Relaxed crystal structures

NiRh2O4 (Fd-3m), relaxed in r2SCAN:
{"group": "Fd-3m", "origin": 2, "cell": {"a": 8.499}, "sites": [["Rh", "16c", 0, 0, 0], ["Ni", "8b", 0.375, 0.375, 0.375], ["O", "32e", 0.2407, 0.2407, 0.2407]]}

Cd2NiO4 (Fd-3m), relaxed in r2SCAN:
{"group": "Fd-3m", "origin": 2, "cell": {"a": 8.914}, "sites": [["Cd", "16c", 0, 0, 0], ["Ni", "8b", 0.375, 0.375, 0.375], ["O", "32e", 0.2561, 0.2561, 0.2561]]}

NiFe2O4 (Fd-3m), relaxed in r2SCAN:
{"group": "Fd-3m", "origin": 2, "cell": {"a": 8.396}, "sites": [["Fe", "16c", 0, 0, 0], ["Ni", "8b", 0.375, 0.375, 0.375], ["O", "32e", 0.2405, 0.2405, 0.2405]]}

NiCo2O4 (Imma), relaxed in r2SCAN:
{"group": "Imma", "cell": {"a": 5.643, "b": 5.901, "c": 7.753}, "sites": [["Ni", "4e", 0, 0.25, 0.6404], ["Co", "4a", 0, 0, 0], ["Co", "4c", 0.25, 0.25, 0.25], ["O", "8h", 0, 0.0375, 0.2436], ["O", "8i", 0.2208, 0.25, 0.0051]]}
